Relaxed crystal structures

SrMnBr4 (P2/m), relaxed in r2SCAN+U+rVV10:
{"group": "P2/m", "cell": {"a": 6.251, "b": 4.135, "c": 7.324, "beta": 91.15}, "sites": [["Sr", "1a", 0, 0, 0], ["Mn", "1f", 0, 0.5, 0.5], ["Br", "2m", 0.239, 0, 0.3624], ["Br", "2n", 0.2583, 0.5, 0.8029]]}

MnBr2 (P-3m1), relaxed in r2SCAN+U+rVV10:
{"group": "P-3m1", "cell": {"a": 3.861, "c": 6.244}, "sites": [["Mn", "1a", 0, 0, 0], ["Br", "2d", "1/3", "2/3", 0.243]]}

MnBr3 (R-3c), relaxed in r2SCAN+U+rVV10:
{"group": "R-3c", "cell": {"a": 6.441, "c": 17.443}, "sites": [["Mn", "6b", 0, 0, 0], ["Br", "18e", 0.3407, 0, 0.25]]}

SrMnBr6 (R-3), relaxed in r2SCAN+U+rVV10:
{"group": "R-3", "cell": {"a": 6.637, "c": 18.806}, "sites": [["Mn", "3a", 0, 0, 0], ["Sr", "3b", 0, 0, 0.5], ["Br", "18f", 0.329, 0.2782, 0.0755]]}
